Relaxed structures: In0.125Ga0.875N/AlN on Al0.3125Ga0.6875N(0001)

Each layer is strained to the substrate's lattice, and an alloy is one quasirandom cell.

Bulk In0.125Ga0.875N, strained in its (0001) plane (In0.125Ga0.875N), relaxed in r2SCAN+rVV10:
{"group": "Cm", "cell": {"a": 10.936, "b": 6.314, "c": 10.626, "beta": 90.0}, "sites": [["Ga", "2a", 0.1655, 0, 0.6272], ["Ga", "2a", 0.1656, 0.5, 0.1278], ["Ga", "2a", 0.1677, 0, 0.1237], ["Ga", "2a", 0.333, 0, 0.3751], ["Ga", "2a", 0.3341, 0, 0.8752], ["Ga", "2a", 0.3362, 0.5, 0.3703], ["Ga", "4b", 0.0821, 0.2495, 0.8792], ["Ga", "4b", 0.0835, 0.2459, 0.3697], ["Ga", "4b", 0.4169, 0.2469, 0.1269], ["Ga", "4b", 0.4179, 0.2485, 0.621], ["In", "2a", 0.1625, 0.5, 0.6164], ["In", "2a", 0.334, 0.5, 0.8731], ["N", "2a", 0.157, 0.5, 0.945], ["N", "2a", 0.1666, 0, 0.4408], ["N", "2a", 0.167, 0.5, 0.4189], ["N", "2a", 0.1677, 0, 0.9397], ["N", "2a", 0.3324, 0, 0.1917], ["N", "2a", 0.3337, 0, 0.6882], ["N", "2a", 0.3344, 0.5, 0.1861], ["N", "2a", 0.3419, 0.5, 0.6763], ["N", "4b", 0.0778, 0.2361, 0.696], ["N", "4b", 0.0835, 0.247, 0.1874], ["N", "4b", 0.4182, 0.2491, 0.4363], ["N", "4b", 0.4204, 0.2343, 0.9459]]}

A superlattice of the two layers (24 Al, 20 Ga, 4 In and 48 N atoms), relaxed in r2SCAN:
96
Lattice="6.314 0 0 -3.157 5.4681 0 0 0 30.6931" pbc="T T T"
N 1.676 0.871 0.597
N 4.638 0.871 0.597
N 0 3.755 0.621
N 3.157 3.64 0.655
Ga 3.157 1.818 1.329
Ga -1.584 4.575 1.299
Ga 1.584 4.575 1.3
In 0 1.815 1.357
N 3.157 1.821 3.328
N -1.669 4.621 3.252
N 1.669 4.621 3.252
N 0 1.732 3.455
Ga 1.588 0.901 4.024
Ga 4.726 0.901 4.024
Ga 3.157 3.658 3.959
In 0 3.693 4.066
N 3.157 3.646 5.947
N 1.584 0.897 5.996
N 4.73 0.897 5.996
N 0 3.644 6.176
Ga 3.157 1.828 6.624
Ga 0 1.795 6.673
Ga -1.604 4.555 6.68
Ga 1.604 4.555 6.68
N 0 1.813 8.641
N 3.157 1.835 8.579
N -1.597 4.555 8.626
N 1.598 4.555 8.626
Ga 1.598 0.91 9.246
Ga 4.716 0.91 9.246
Ga 0 3.659 9.238
Ga 3.157 3.635 9.283
N 1.68 0.87 11.179
N 4.635 0.87 11.179
N 3.157 3.634 11.246
N 0 3.752 11.193
In 0 1.813 11.928
Ga 3.157 1.815 11.914
Ga -1.583 4.571 11.87
Ga 1.584 4.571 11.87
N -1.673 4.62 13.824
N 1.673 4.62 13.824
N 3.157 1.82 13.908
N 0 1.726 14.03
Ga 3.157 3.656 14.548
Ga 1.59 0.898 14.605
Ga 4.725 0.898 14.605
In 0 3.692 14.626
N 3.157 3.644 16.547
N 1.587 0.895 16.58
N 4.727 0.895 16.58
N 0 3.645 16.745
Al 3.157 1.82 17.147
Al 0 1.799 17.169
Al -1.594 4.555 17.191
Al 1.594 4.555 17.191
N 3.157 1.822 19.04
N 0 1.804 19.054
N -1.593 4.557 19.069
N 1.593 4.557 19.069
Al 1.579 0.909 19.632
Al 4.735 0.909 19.632
Al 0 3.638 19.606
Al 3.157 3.639 19.642
N 1.581 0.911 21.512
N 4.733 0.911 21.512
N 0 3.642 21.497
N 3.157 3.64 21.519
Al 0 1.823 22.078
Al 3.157 1.819 22.088
Al -1.575 4.554 22.078
Al 1.575 4.554 22.078
N 0 1.823 23.96
N 3.157 1.821 23.968
N -1.576 4.557 23.96
N 1.576 4.557 23.96
Al 1.576 0.911 24.534
Al 4.737 0.911 24.534
Al 0 3.644 24.534
Al 3.157 3.647 24.526
N 1.576 0.913 26.417
N 4.738 0.913 26.417
N 0 3.646 26.416
N 3.157 3.649 26.404
Al 0 1.826 26.997
Al 3.157 1.829 26.976
Al -1.582 4.556 26.982
Al 1.582 4.556 26.982
N 0 1.828 28.89
N 3.157 1.835 28.851
N -1.585 4.556 28.862
N 1.585 4.556 28.862
Al 1.596 0.91 29.426
Al 4.717 0.91 29.426
Al 3.157 3.645 29.447
Al 0 3.667 29.439

A superlattice of the two layers (24 Al, 21 Ga, 3 In and 48 N atoms), relaxed in r2SCAN:
96
Lattice="6.314 0 0 -3.157 5.4681 0 0 0 30.6931" pbc="T T T"
N 0 1.719 0.635
N -1.667 4.611 0.634
N 1.667 4.611 0.634
N 3.157 1.823 0.695
Ga 1.57 0.909 1.349
Ga 4.744 0.909 1.349
Ga 3.157 3.656 1.342
In 0 3.645 1.4
N 1.573 0.913 3.331
N 4.741 0.913 3.331
N 3.157 3.652 3.317
N 0 3.646 3.514
Ga 0 1.804 4.041
Ga 3.157 1.829 3.968
Ga -1.601 4.568 4.023
Ga 1.601 4.568 4.023
N 3.157 1.836 5.931
N 0 1.818 6.005
N -1.595 4.563 5.974
N 1.595 4.563 5.974
Ga 1.6 0.914 6.607
Ga 4.714 0.914 6.607
Ga 3.157 3.641 6.629
Ga 0 3.666 6.598
N 1.679 0.872 8.54
N 4.635 0.872 8.54
N 3.157 3.638 8.601
N 0 3.756 8.552
Ga -1.584 4.573 9.232
Ga 1.583 4.573 9.232
In 0 1.817 9.293
Ga 3.157 1.82 9.273
N -1.669 4.618 11.191
N 1.669 4.618 11.191
N 3.157 1.821 11.272
N 0 1.73 11.397
Ga 3.157 3.657 11.908
Ga 1.589 0.899 11.966
Ga 4.725 0.899 11.966
In 0 3.692 12.014
N 1.587 0.893 13.941
N 4.727 0.893 13.941
N 3.157 3.642 13.905
N 0 3.641 14.126
Ga 0 1.788 14.619
Ga 3.157 1.82 14.591
Ga -1.602 4.555 14.638
Ga 1.602 4.555 14.638
N 0 1.804 16.584
N 3.157 1.82 16.565
N -1.591 4.555 16.595
N 1.591 4.555 16.595
Al 0 3.637 17.13
Al 1.579 0.908 17.152
Al 4.735 0.908 17.152
Al 3.157 3.637 17.161
N 1.582 0.909 19.039
N 4.733 0.909 19.039
N 0 3.64 19.027
N 3.157 3.638 19.045
Al 0 1.82 19.611
Al 3.157 1.818 19.623
Al -1.576 4.552 19.611
Al 1.576 4.552 19.611
N 0 1.82 21.499
N 3.157 1.819 21.507
N -1.577 4.554 21.499
N 1.578 4.554 21.499
Al 1.577 0.908 22.078
Al 4.737 0.908 22.078
Al 0 3.643 22.078
Al 3.157 3.644 22.077
N 1.577 0.909 23.964
N 4.737 0.909 23.964
N 0 3.644 23.964
N 3.157 3.646 23.964
Al 0 1.822 24.542
Al 3.157 1.821 24.534
Al -1.578 4.555 24.541
Al 1.578 4.555 24.541
N 0 1.824 26.429
N 3.157 1.822 26.416
N -1.577 4.555 26.429
N 1.577 4.555 26.429
Al 1.582 0.913 26.997
Al 4.732 0.913 26.997
Al 0 3.645 27.014
Al 3.157 3.641 26.998
N 1.586 0.916 28.881
N 4.728 0.916 28.881
N 0 3.646 28.91
N 3.157 3.638 28.881
Al 0 1.807 29.456
Al 3.157 1.823 29.477
Al -1.593 4.566 29.455
Al 1.593 4.566 29.455
